Relaxed crystal structures

ZrOsAl (Amm2), relaxed in r2SCAN:
{"group": "Amm2", "cell": {"a": 8.403, "b": 5.306, "c": 9.122}, "sites": [["Zr", "4c", 0.1806, 0, 0], ["Zr", "4c", 0.3021, 0, 0.3385], ["Os", "2a", 0, 0, 0.5095], ["Os", "2b", 0.5, 0, 0.8423], ["Os", "4d", 0, 0.2428, 0.2613], ["Al", "4c", 0.2483, 0, 0.6787], ["Al", "4e", 0.5, 0.2435, 0.087]]}
